Relaxed structures: Pnma Pt2Ge3(100) on Fm-3m Cu(110)

2 cells of Pt2Ge3(100) on 5 of Cu(110), with [010] along [001]; the film is strained by +3.9% and +1.7% in the plane and −2.5% along its normal. The learned potential PET-MAD placed the film on the substrate, for up to three pairs of terminations. DFT then relaxed up to 6 Å on each side of the interface, with the rest of the substrate held and the rest of the film rigid, and the same atoms of each slab alone.

The interface (50 Cu, 24 Ge and 16 Pt atoms), relaxed in r2SCAN+rVV10:
90
Lattice="0 3.5694 0 -12.6197 0 0 0 0 40.32" pbc="T T F"
Cu -11.354 1.783 6.723
Cu -8.83 1.783 6.723
Cu -6.306 1.783 6.723
Cu -3.782 1.783 6.723
Cu -1.258 1.783 6.723
Cu -12.616 3.568 7.858
Cu -10.092 3.568 7.858
Cu -7.568 3.568 7.858
Cu -5.044 3.568 7.858
Cu -2.52 3.568 7.858
Cu -11.353 1.785 9.156
Cu -8.829 1.785 9.156
Cu -6.305 1.785 9.156
Cu -3.781 1.785 9.156
Cu -1.257 1.785 9.156
Cu -12.618 0 10.391
Cu -10.094 0 10.391
Cu -7.57 0 10.391
Cu -5.046 0 10.391
Cu -2.523 0 10.391
Cu -11.358 1.785 11.629
Cu -8.834 1.785 11.629
Cu -6.31 1.785 11.629
Cu -3.786 1.785 11.629
Cu -1.262 1.785 11.629
Cu -10.096 0 12.847
Cu -7.56 0 12.901
Cu -5.043 0 12.913
Cu -2.535 0 12.931
Cu -0.023 0 12.871
Cu -11.376 1.785 14.071
Cu -8.822 1.785 14.12
Cu -6.309 1.785 14.176
Cu -3.786 1.785 14.197
Cu -1.3 1.785 14.185
Cu -10.085 0 15.291
Cu -0.049 0 15.347
Cu -7.566 0 15.432
Cu -5.043 0 15.431
Cu -2.551 0 15.535
Cu -11.393 1.785 16.481
Cu -8.795 1.785 16.644
Cu -6.296 1.785 16.708
Cu -3.792 1.785 16.785
Cu -1.338 1.785 16.768
Cu -10.052 0 17.696
Cu -0.062 0 17.801
Cu -5.077 0 17.902
Cu -7.521 0 17.991
Cu -2.572 0 18.22
Pt -11.311 1.785 19.043
Ge -8.729 1.785 19.272
Ge -1.175 1.784 19.478
Pt -6.219 1.785 19.676
Ge -4.466 0.001 20.15
Ge -10.766 0 20.574
Pt -2.14 3.569 21.071
Pt -8.335 3.568 21.153
Ge -12.465 3.568 22.232
Ge -5.995 3.567 22.174
Ge -2.998 1.784 22.715
Ge -9.238 1.784 22.791
Pt -11.609 1.783 23.81
Pt -5.277 1.783 23.824
Pt -7.824 0 24.035
Pt -1.514 0 24.035
Ge -10.141 3.567 25.05
Ge -3.831 3.567 25.05
Ge -7.122 1.794 25.684
Ge -0.813 1.794 25.684
Pt -11.037 1.775 26.649
Pt -4.727 1.775 26.649
Ge -8.713 1.762 27.623
Ge -2.403 1.762 27.623
Ge -11.87 3.548 28.187
Ge -5.56 3.548 28.187
Pt -7.88 3.553 29.147
Pt -1.57 3.553 29.147
Ge -10.27 3.556 30.133
Ge -3.96 3.556 30.133
Ge -6.992 1.768 30.757
Ge -0.682 1.768 30.757
Pt -11.007 1.77 31.83
Pt -4.697 1.77 31.83
Pt -8.504 3.556 31.994
Pt -2.195 3.556 31.994
Ge -12.421 3.55 32.926
Ge -6.111 3.55 32.926
Ge -9.203 1.768 33.625
Ge -2.893 1.768 33.625

The strained slab of Pnma Pt2Ge3(100) alone (24 Ge and 16 Pt atoms), relaxed in r2SCAN+rVV10:
40
Lattice="0 3.5694 0 -12.6197 0 0 0 0 28" pbc="T T F"
Pt -11.253 1.785 6.637
Ge -8.604 1.785 7.047
Ge -0.959 1.785 7.404
Ge -4.463 0 7.736
Pt -6.157 1.785 8.018
Ge -10.76 0 8.107
Pt -2.116 0 8.702
Pt -8.409 0 8.879
Ge -12.425 3.568 9.906
Ge -6.091 3.569 9.922
Ge -2.999 1.784 10.418
Ge -9.294 1.785 10.519
Pt -11.618 1.784 11.524
Pt -5.295 1.783 11.555
Pt -7.842 0 11.758
Pt -1.532 0 11.758
Ge -10.159 3.567 12.773
Ge -3.849 3.567 12.773
Ge -7.14 1.794 13.408
Ge -0.83 1.794 13.408
Pt -11.054 1.775 14.372
Pt -4.745 1.775 14.372
Ge -8.731 1.762 15.347
Ge -2.421 1.762 15.347
Ge -11.887 3.548 15.91
Ge -5.577 3.548 15.91
Pt -7.897 3.553 16.87
Pt -1.587 3.553 16.87
Ge -10.287 3.556 17.856
Ge -3.977 3.556 17.856
Ge -7.01 1.768 18.48
Ge -0.7 1.768 18.48
Pt -11.024 1.77 19.553
Pt -4.715 1.77 19.553
Pt -8.522 3.556 19.717
Pt -2.212 3.556 19.717
Ge -12.439 3.55 20.649
Ge -6.129 3.55 20.649
Ge -9.22 1.768 21.348
Ge -2.91 1.768 21.348

The interface (50 Cu, 24 Ge and 16 Pt atoms), relaxed in r2SCAN+rVV10:
90
Lattice="0 3.5694 0 -12.6197 0 0 0 0 40.32" pbc="T T F"
Cu -11.354 1.783 6.587
Cu -8.83 1.783 6.587
Cu -6.306 1.783 6.587
Cu -3.782 1.783 6.587
Cu -1.258 1.783 6.587
Cu -12.616 3.568 7.723
Cu -10.092 3.568 7.723
Cu -7.568 3.568 7.723
Cu -5.044 3.568 7.723
Cu -2.52 3.568 7.723
Cu -11.353 1.785 9.02
Cu -8.829 1.785 9.02
Cu -6.305 1.785 9.02
Cu -3.781 1.785 9.02
Cu -1.257 1.785 9.02
Cu -12.618 0 10.255
Cu -10.094 0 10.255
Cu -7.57 0 10.255
Cu -5.046 0 10.255
Cu -2.523 0 10.255
Cu -11.358 1.785 11.493
Cu -8.834 1.785 11.493
Cu -6.31 1.785 11.493
Cu -3.786 1.785 11.493
Cu -1.262 1.785 11.493
Cu -5.059 0 12.726
Cu -2.512 0 12.743
Cu -12.609 0 12.763
Cu -10.104 0 12.781
Cu -7.585 0 12.756
Cu -11.354 1.785 14.05
Cu -8.852 1.785 14.049
Cu -6.332 1.785 13.984
Cu -3.782 1.785 13.953
Cu -1.249 1.785 14.02
Cu -5.051 0.001 15.176
Cu -2.524 0.001 15.231
Cu -10.098 0.001 15.348
Cu -7.599 0.001 15.275
Cu -0.002 0.001 15.286
Cu -3.796 1.786 16.424
Cu -6.319 1.786 16.458
Cu -11.34 1.785 16.6
Cu -8.839 1.786 16.622
Cu -1.292 1.786 16.554
Cu -5.033 0.001 17.563
Cu -2.638 0.002 17.744
Cu -0.046 0 17.745
Cu -7.447 0.002 17.786
Cu -10.1 0.002 17.975
Ge -8.612 1.787 19.106
Ge -1.896 1.787 19.096
Ge -5.439 0.004 19.817
Ge -11.677 0.004 19.888
Pt -2.988 0.002 20.665
Pt -9.296 0.003 20.768
Pt -6.801 1.788 20.964
Pt -0.424 1.789 21.062
Ge -4.462 1.788 21.933
Ge -10.759 1.789 22.053
Ge -7.496 0.003 22.665
Ge -1.213 0.004 22.677
Pt -3.558 0.005 23.55
Pt -9.849 0.005 23.591
Ge -12.163 0.009 24.544
Ge -5.853 0.009 24.544
Ge -9.003 1.794 25.101
Ge -2.693 1.794 25.101
Pt -6.683 1.778 26.081
Pt -0.373 1.778 26.081
Ge -10.594 1.755 27.042
Ge -4.285 1.755 27.042
Ge -7.581 3.552 27.68
Ge -1.271 3.552 27.68
Pt -9.897 3.549 28.693
Pt -3.587 3.549 28.693
Pt -12.407 1.777 28.933
Pt -6.097 1.777 28.933
Ge -8.428 1.767 29.914
Ge -2.118 1.767 29.914
Ge -11.717 3.561 30.568
Ge -5.408 3.561 30.568
Pt -9.32 3.557 31.565
Pt -3.011 3.557 31.565
Ge -7.01 3.552 32.502
Ge -0.7 3.552 32.502
Ge -10.111 1.772 33.094
Ge -3.801 1.772 33.094
Pt -12.386 1.767 33.77
Pt -6.076 1.767 33.77

The strained slab of Pnma Pt2Ge3(100) alone (24 Ge and 16 Pt atoms), relaxed in r2SCAN+rVV10:
40
Lattice="0 3.5694 0 -12.6197 0 0 0 0 28" pbc="T T F"
Ge -8.604 1.793 6.61
Ge -2.294 1.793 6.61
Ge -11.688 0.008 7.433
Ge -5.378 0.008 7.434
Pt -9.26 0.008 8.274
Pt -2.95 0.008 8.273
Pt -6.82 1.792 8.456
Pt -0.51 1.792 8.456
Ge -10.794 1.793 9.564
Ge -4.485 1.793 9.564
Ge -7.543 0.008 10.18
Ge -1.233 0.008 10.179
Pt -9.898 0.01 11.159
Pt -3.588 0.01 11.159
Ge -12.198 0.014 12.107
Ge -5.888 0.014 12.107
Ge -9.039 1.798 12.664
Ge -2.729 1.798 12.664
Pt -6.718 1.783 13.643
Pt -0.408 1.783 13.643
Ge -10.63 1.76 14.605
Ge -4.32 1.76 14.605
Ge -7.617 3.557 15.242
Ge -1.307 3.557 15.242
Pt -9.933 3.554 16.256
Pt -3.623 3.554 16.256
Pt -12.443 1.781 16.495
Pt -6.133 1.781 16.495
Ge -8.464 1.772 17.477
Ge -2.154 1.772 17.477
Ge -11.753 3.566 18.13
Ge -5.443 3.566 18.13
Pt -9.356 3.562 19.127
Pt -3.046 3.562 19.127
Ge -7.045 3.557 20.064
Ge -0.735 3.557 20.064
Ge -10.146 1.776 20.656
Ge -3.837 1.776 20.656
Pt -12.422 1.772 21.332
Pt -6.112 1.772 21.332
